Relaxed structures from a DFT study of an N vacancy near the interface of Al2O3 on GaN(0001)

They can include metastable forms and reference structures, such as a clean host or a free molecule. Learned potentials proposed many of the starting structures, and made any amorphous part.

A periodic cell (Al52Ga75H4N74O79, charge -1), relaxed in HSE06:
284
Lattice="11.4785 0 0 -0.4415 11.47 0 -0.3313 -0.3754 23.6772" pbc="T T T"
N 7.853 5.466 0.023
N 0.786 10.064 0.043
N 8.754 2.419 0.074
N 2.509 3.994 0.088
N 10.938 4.777 0.147
N 6.532 0.146 0.224
N 0.331 1.671 0.2
N 4.755 6.249 0.183
N 6.961 8.523 0.166
N 3.9 9.343 0.198
N 1.686 7.043 0.279
N 10.038 7.798 0.311
N 9.156 10.864 0.278
Ga 7.337 3.684 0.609
Ga 5.148 1.457 0.66
Ga 2.15 2.181 0.713
Ga 8.296 0.707 0.84
Ga 10.465 2.993 0.776
Ga 4.302 4.455 0.754
Ga 1.207 5.229 0.834
Ga 6.571 6.71 0.811
Ga 3.487 7.55 0.849
Ga 5.668 9.802 0.839
Ga 2.538 10.606 0.752
Ga 10.962 11.321 0.807
Ga 9.538 5.973 0.851
Ga 0.335 8.333 0.854
Ga 8.684 9.062 0.898
N 7.349 3.591 2.538
N 5.159 1.398 2.641
N 2.107 2.199 2.679
N 10.493 2.971 2.721
N 4.294 4.485 2.711
N 2.534 10.601 2.712
N 10.955 11.37 2.745
N 8.287 0.649 2.76
N 1.197 5.258 2.772
N 9.537 5.984 2.806
N 6.572 6.729 2.774
N 3.454 7.539 2.784
N 0.349 8.312 2.782
N 8.728 9.076 2.812
N 5.652 9.823 2.767
Ga 3.418 0.92 3.347
Ga 8.713 2.449 3.337
Ga 5.613 3.175 3.297
Ga 6.504 0.165 3.36
Ga 0.344 1.702 3.365
Ga 2.537 3.981 3.374
Ga 10.892 4.759 3.432
Ga 4.805 6.256 3.403
Ga 1.679 7.036 3.416
Ga 10.044 7.777 3.417
Ga 6.97 8.534 3.425
Ga 3.873 9.343 3.385
Ga 0.789 10.1 3.413
Ga 9.18 10.868 3.405
Ga 7.772 5.285 3.484
N 6.514 0.2 5.307
N 3.415 0.946 5.304
N 0.348 1.739 5.32
N 8.751 2.447 5.291
N 5.588 3.203 5.253
N 2.523 4.028 5.33
N 10.119 7.891 5.349
N 3.877 9.367 5.334
N 9.202 10.918 5.348
N 10.834 4.838 5.384
N 4.904 6.308 5.354
N 1.708 7.058 5.362
N 6.99 8.668 5.353
N 0.8 10.139 5.353
Ga 7.415 3.845 5.668
Ga 5.183 1.459 5.939
Ga 4.336 4.532 5.914
Ga -0.076 -0.046 5.989
Ga 8.285 0.7 5.952
Ga 2.109 2.233 5.969
Ga 10.483 3.013 5.964
Ga 1.172 5.296 5.994
Ga 9.412 6.195 6.045
Ga 6.815 6.833 6.024
Ga 3.507 7.56 5.96
Ga 0.385 8.35 5.997
Ga 8.774 9.138 5.979
Ga 5.642 9.893 5.961
Ga 2.556 10.644 5.979
N 7.431 3.827 7.753
N 8.299 0.71 7.908
N 5.188 1.486 7.889
N 2.106 2.229 7.934
N 10.531 2.988 7.93
N 4.32 4.545 7.862
N 3.44 7.602 7.912
N 8.783 9.134 7.939
N 5.643 9.918 7.914
N 2.551 10.66 7.93
N -0.06 -0.061 7.95
N 1.23 5.288 7.968
N 9.646 6.072 7.999
N 6.543 6.87 7.972
N 0.37 8.35 7.955
Ga 5.677 3.287 8.437
Ga 6.521 0.239 8.545
Ga 8.724 2.525 8.465
Ga 2.587 4.008 8.532
Ga 7.86 5.568 8.548
Ga 4.782 6.329 8.488
Ga 6.995 8.664 8.533
Ga 3.879 9.391 8.541
Ga 3.437 0.968 8.575
Ga 0.355 1.706 8.617
Ga 10.921 4.781 8.58
Ga 1.691 7.083 8.575
Ga 10.089 7.838 8.609
Ga 0.807 10.12 8.614
Ga 9.205 10.925 8.573
N 8.741 2.508 10.422
N 5.654 3.29 10.386
N 4.788 6.345 10.421
N 6.502 0.279 10.498
N 3.409 0.959 10.535
N 2.612 4.003 10.502
N 7.825 5.56 10.523
N 7.006 8.708 10.467
N 3.866 9.405 10.487
N 9.23 10.926 10.528
N 0.354 1.668 10.623
N 10.892 4.77 10.563
N 1.709 7.057 10.569
N 10.085 7.798 10.566
N 0.818 10.052 10.584
Ga 7.4 3.753 11.04
Ga 1.236 5.241 11.003
Ga 8.296 0.73 11.132
Ga 5.166 1.561 11.135
Ga 10.473 2.959 11.118
Ga 4.394 4.578 11.054
Ga 6.525 6.9 11.052
Ga 3.502 7.612 11.083
Ga 8.787 9.151 11.101
Ga 5.646 9.956 11.06
Ga 2.132 2.245 11.199
Ga 2.554 10.648 11.204
Ga -0.055 -0.166 11.292
Ga 9.546 6.049 11.258
Ga 0.356 8.268 11.26
H 8.363 0.751 12.675
O 1.098 5.044 12.838
O 6.597 7.4 12.829
O 4.83 1.947 12.914
O 7.317 3.393 12.867
O 4.757 4.78 12.919
O 3.892 7.526 12.888
O 9.083 8.99 12.935
O 5.353 10.006 12.88
O 1.841 2.477 13.049
O 10.389 3.013 13.068
O 9.041 6.154 13.132
O -0.235 10.724 13.094
O 2.57 10.858 13.101
O 0.237 7.872 13.178
Al 5.602 3.314 13.734
Al 8.154 7.688 13.654
Al 0.499 3.602 13.778
Al 5.312 8.386 13.798
Al 8.72 2.901 13.869
Al 4.033 6.085 13.907
Al 0.835 6.387 13.941
Al 4.181 10.887 13.93
Al 10.582 9.222 14.066
Al 1.135 11.158 14.31
Al 2.816 2.42 14.549
O 8.644 1.335 14.754
O -0.298 5.242 14.823
O 2.432 6.205 14.755
Al 9.331 5.74 14.905
O 6.976 8.622 14.852
O 5.51 0.481 15.01
O 4.116 3.581 15.009
O 4.265 9.422 14.971
O 5.091 6.866 15.053
O 9.641 7.626 15.108
O 0.406 0.801 15.165
O 3.014 0.771 15.241
O 6.646 2.978 15.221
O 8.966 4.021 15.169
O 0.714 9.65 15.243
O 9.45 10.252 15.223
Al 10.137 0.509 15.363
O 1.33 3.162 15.363
Al 7.008 1.175 15.584
O 7.524 5.939 15.671
Al 7.97 9.637 15.938
Al 6.504 7.324 16.119
Al 7.461 4.217 16.289
Al 4.482 0.84 16.502
Al 2.421 6.48 16.506
O 7.243 11.085 16.541
Al 0.613 1.969 16.638
Al -0.167 5.05 16.624
Al 4.347 3.948 16.738
Al 4.068 9.15 16.656
O 10.321 1.429 16.843
O 2.581 8.21 16.833
O 0.75 6.472 16.897
Al 0.976 9.099 16.89
O 9.727 5.819 16.96
Al 9.616 7.601 17.015
O 7.971 8.275 17.081
O 6.14 1.427 17.201
O 3.808 2.361 17.304
O 5.325 8.048 17.348
O 5.922 4.503 17.383
O 3.232 5.207 17.412
O 10.771 8.884 17.436
O -0.032 3.542 17.511
O 3.97 10.745 17.455
O 8.506 3.81 17.767
Al 9.56 2.45 18.026
Al 7.139 0.349 18.066
O 1.489 1.382 18.122
O 1.55 9.842 18.476
O 8.49 1.168 18.744
Al 9.058 5.35 18.694
Al 3.289 2.316 18.995
O 9.694 7.218 19.001
Al 5.062 7.671 19.064
Al 10.261 9.279 19.119
Al 1.519 -0.036 19.206
Al 5.886 4.633 19.216
O 5.898 10.782 19.247
O 2.117 3.675 19.345
O -0.643 11 19.301
Al 0.294 3.465 19.392
O 10.703 4.958 19.437
Al 2.923 5.311 19.38
O 4.639 6.006 19.415
O 3.735 8.802 19.416
O 8.671 10.1 19.36
Al 4.077 10.639 19.357
O 10.551 2.185 19.506
O 1.669 6.634 19.465
O 3.379 0.585 19.593
Al 9.851 0.48 19.669
O 4.792 3.27 19.681
O 7.536 5.195 19.704
Al 1.934 8.436 19.657
Al -0.205 6.655 19.821
O 6.481 8.087 19.945
Al 7.101 9.675 19.877
O 0.109 8.489 20.083
O 1.563 -0.304 21.133
O 6.734 2.107 21.329
O 0.523 3.628 21.315
O 3.047 5.119 21.309
O 3.958 10.605 21.322
O 9.31 0.6 21.395
O 3.363 2.266 21.524
O 5.801 4.772 21.517
O 2.032 8.636 21.474
Al 5.226 2.933 21.557
O 8.967 3.847 21.578
O 10.773 6.302 21.56
O 7.233 9.738 21.644
Al 3.14 0.437 21.68
Al 7.601 5.116 21.66
O 8.015 6.908 21.727
O 10.021 9.233 21.746
O 4.82 7.63 21.75
Al 0.467 9.57 21.775
Al 8.351 2.117 21.88
Al 2.221 3.634 21.879
Al 10.599 4.511 21.948
Al 6.624 8.048 21.907
Al 4.476 5.883 22.002
Al 3.653 8.989 22.024
Al 8.762 10.453 22.141
Al 9.62 7.5 22.166
H 6.237 -0.271 22.884
H -0.022 1.275 22.858
H 1.356 6.692 22.938
N 3.074 0.491 23.647
N 5.221 2.841 23.603

A periodic cell (Al52Ga75H4N74O79, charge -2, net moment 1 μB), relaxed in HSE06:
284
Lattice="11.4785 0 0 -0.4415 11.47 0 -0.3313 -0.3754 23.6772" pbc="T T T"
N 7.868 5.475 0.006
N 0.794 10.076 0.037
N 8.764 2.426 0.069
N 2.519 3.996 0.08
N 10.959 4.773 0.122
N 6.544 0.152 0.23
N 0.339 1.676 0.201
N 4.765 6.254 0.176
N 6.968 8.528 0.161
N 3.91 9.351 0.196
N 1.694 7.049 0.265
N 10.051 7.822 0.283
N 9.162 10.874 0.28
Ga 7.35 3.696 0.615
Ga 5.16 1.464 0.667
Ga 2.156 2.186 0.719
Ga 10.472 3.001 0.781
Ga 4.311 4.459 0.754
Ga 1.218 5.234 0.829
Ga 9.569 5.987 0.817
Ga 6.584 6.712 0.817
Ga 3.495 7.555 0.847
Ga 0.345 8.342 0.848
Ga 5.679 9.806 0.849
Ga 2.547 10.614 0.756
Ga 10.967 11.328 0.815
Ga 8.305 0.723 0.856
Ga 8.69 9.068 0.899
N 7.352 3.609 2.53
N 5.165 1.404 2.64
N 2.108 2.201 2.68
N 10.492 2.977 2.722
N 4.299 4.485 2.7
N 9.601 6.011 2.736
N 2.54 10.609 2.71
N 10.954 11.374 2.749
N 8.291 0.669 2.773
N 1.216 5.261 2.761
N 6.579 6.728 2.767
N 3.457 7.546 2.773
N 0.362 8.326 2.771
N 8.727 9.083 2.81
N 5.661 9.824 2.774
Ga 5.628 3.189 3.304
Ga 6.508 0.168 3.369
Ga 3.424 0.928 3.352
Ga 0.34 1.709 3.371
Ga 8.701 2.484 3.366
Ga 2.547 3.984 3.378
Ga 10.903 4.769 3.425
Ga 4.809 6.256 3.401
Ga 1.683 7.04 3.413
Ga 10.054 7.784 3.408
Ga 6.974 8.518 3.442
Ga 3.878 9.345 3.389
Ga 0.794 10.107 3.416
Ga 9.175 10.873 3.415
Ga 7.846 5.313 3.51
N 5.558 3.182 5.248
N 6.509 0.183 5.316
N 3.403 0.94 5.306
N 0.331 1.733 5.324
N 8.71 2.494 5.318
N 2.52 4.017 5.331
N 4.826 6.309 5.34
N 10.122 7.91 5.338
N 3.869 9.368 5.337
N 10.872 4.824 5.373
N 1.687 7.063 5.358
N 6.975 8.599 5.371
N 0.796 10.144 5.355
N 9.179 10.916 5.357
Ga 7.344 3.956 5.715
Ga 5.176 1.45 5.94
Ga 4.332 4.526 5.913
Ga 11.386 -0.053 5.988
Ga 8.273 0.725 5.956
Ga 2.096 2.229 5.967
Ga 10.463 3.021 5.964
Ga 1.179 5.29 5.99
Ga 9.4 6.173 5.97
Ga 6.78 6.697 6.047
Ga 3.48 7.56 5.956
Ga 0.373 8.353 5.994
Ga 8.75 9.115 5.976
Ga 5.648 9.863 5.961
Ga 2.551 10.643 5.98
N 7.425 3.794 7.83
N 8.292 0.7 7.918
N 5.178 1.478 7.896
N 2.098 2.222 7.937
N 10.522 2.98 7.939
N 4.314 4.536 7.871
N 3.427 7.597 7.915
N 8.772 9.126 7.942
N 5.634 9.913 7.918
N 2.542 10.653 7.935
N -0.069 -0.069 7.953
N 1.225 5.283 7.972
N 9.637 6.061 7.978
N 6.526 6.87 8.016
N 0.36 8.345 7.957
Ga 6.513 0.234 8.545
Ga 8.718 2.509 8.489
Ga 5.668 3.277 8.456
Ga 2.58 4.002 8.529
Ga 7.853 5.558 8.54
Ga 4.769 6.322 8.495
Ga 6.984 8.656 8.533
Ga 3.873 9.383 8.539
Ga 3.43 0.961 8.574
Ga 0.345 1.701 8.612
Ga 10.908 4.778 8.569
Ga 1.68 7.078 8.572
Ga 10.075 7.82 8.591
Ga 0.797 10.113 8.61
Ga 9.195 10.914 8.569
N 5.636 3.281 10.412
N 4.771 6.337 10.434
N 6.49 0.276 10.504
N 3.402 0.951 10.539
N 8.739 2.49 10.453
N 2.602 3.995 10.505
N 7.818 5.554 10.534
N 6.998 8.709 10.476
N 3.858 9.399 10.491
N 9.224 10.917 10.529
N 0.347 1.659 10.626
N 10.883 4.763 10.566
N 1.698 7.051 10.572
N 10.076 7.789 10.561
N 0.81 10.045 10.585
Ga 7.393 3.746 11.038
Ga 1.226 5.234 10.998
Ga 6.515 6.897 11.042
Ga 8.287 0.713 11.144
Ga 5.154 1.553 11.147
Ga 10.47 2.952 11.121
Ga 4.38 4.572 11.062
Ga 3.49 7.608 11.085
Ga 8.78 9.143 11.095
Ga 5.637 9.953 11.062
Ga 2.123 2.237 11.191
Ga 2.546 10.64 11.201
Ga -0.064 -0.174 11.286
Ga 9.537 6.043 11.252
Ga 0.345 8.261 11.251
H 8.337 0.698 12.689
O 1.099 5.036 12.839
O 6.577 7.397 12.828
O 4.81 1.937 12.935
O 7.309 3.384 12.873
O 4.744 4.774 12.934
O 3.876 7.529 12.896
O 9.074 8.982 12.934
O 5.339 10.01 12.885
O 1.841 2.467 13.046
O 10.391 3.008 13.079
O 9.032 6.155 13.139
O -0.244 10.712 13.093
O 2.56 10.856 13.103
O 0.23 7.867 13.178
Al 8.136 7.683 13.643
Al 5.598 3.309 13.74
Al 0.507 3.591 13.775
Al 5.298 8.391 13.796
Al 8.719 2.906 13.87
Al 4.026 6.088 13.91
Al 0.832 6.382 13.935
Al 4.17 10.897 13.935
Al 10.571 9.209 14.062
Al 1.126 11.148 14.301
Al 2.828 2.408 14.536
O 8.641 1.338 14.752
O -0.298 5.247 14.827
O 2.425 6.204 14.76
Al 9.331 5.747 14.906
O 6.971 8.622 14.851
O 5.513 0.478 15.02
O 4.118 3.569 15.022
O 4.256 9.426 14.975
O 5.083 6.869 15.058
O 9.648 7.631 15.113
O 0.403 0.798 15.151
O 3.021 0.765 15.245
O 6.645 2.98 15.23
O 8.964 4.027 15.17
O 0.713 9.648 15.245
O 9.447 10.252 15.219
Al 10.135 0.508 15.351
O 1.338 3.155 15.358
Al 7.009 1.177 15.587
O 7.52 5.941 15.673
Al 7.969 9.636 15.934
Al 6.5 7.326 16.117
Al 7.462 4.22 16.291
Al 4.483 0.842 16.51
Al 2.417 6.478 16.51
O 7.246 11.085 16.541
Al 0.616 1.961 16.625
Al -0.171 5.049 16.625
Al 4.35 3.944 16.746
Al 4.065 9.15 16.659
O 10.319 1.427 16.83
O 2.576 8.21 16.835
O 0.752 6.459 16.921
Al 0.977 9.11 16.893
O 9.725 5.823 16.958
Al 9.619 7.607 17.017
O 7.971 8.276 17.079
O 6.145 1.427 17.207
O 3.816 2.359 17.327
O 5.326 8.052 17.348
O 5.926 4.504 17.389
O 3.241 5.211 17.411
O 10.774 8.889 17.439
O -0.036 3.534 17.5
O 3.974 10.744 17.457
O 8.513 3.811 17.767
Al 9.574 2.454 18.018
Al 7.149 0.35 18.066
O 1.469 1.365 18.101
O 1.555 9.848 18.475
O 8.499 1.174 18.738
Al 9.067 5.352 18.692
Al 3.339 2.33 19.033
O 9.701 7.22 18.998
Al 5.068 7.676 19.065
Al 10.265 9.281 19.126
Al 1.522 -0.028 19.199
Al 5.901 4.645 19.222
O 5.904 10.788 19.248
O 2.135 3.674 19.33
O 8.672 10.105 19.341
O -0.638 10.998 19.311
Al 0.311 3.46 19.378
O 10.72 4.959 19.419
Al 2.932 5.315 19.377
O 4.648 6.01 19.41
O 3.74 8.807 19.411
Al 4.083 10.643 19.356
O 10.562 2.186 19.5
O 1.683 6.638 19.467
O 3.386 0.589 19.583
Al 9.857 0.484 19.666
O 4.821 3.275 19.689
O 7.55 5.206 19.699
Al 1.94 8.442 19.657
Al -0.192 6.655 19.809
O 6.488 8.094 19.94
Al 7.108 9.681 19.876
O 0.118 8.486 20.075
O 1.573 -0.293 21.127
O 6.748 2.11 21.321
O 0.54 3.631 21.295
O 3.061 5.118 21.301
O 3.964 10.611 21.316
O 9.316 0.606 21.388
O 3.37 2.27 21.499
O 5.814 4.783 21.506
O 10.778 6.304 21.543
O 2.04 8.649 21.47
Al 5.248 2.941 21.57
O 8.978 3.851 21.563
O 7.244 9.745 21.639
Al 3.147 0.443 21.685
Al 7.615 5.127 21.665
O 8.025 6.921 21.713
O 4.825 7.637 21.741
O 10.028 9.253 21.722
Al 0.476 9.586 21.777
Al 8.363 2.125 21.881
Al 2.231 3.638 21.879
Al 10.613 4.511 21.934
Al 6.632 8.056 21.911
Al 4.486 5.888 22.002
Al 3.662 8.997 22.027
Al 9.632 7.515 22.145
Al 8.768 10.465 22.147
H 6.255 -0.266 22.89
H -0.016 1.279 22.86
H 1.364 6.698 22.925
N 3.084 0.499 23.643
N 5.231 2.848 23.592
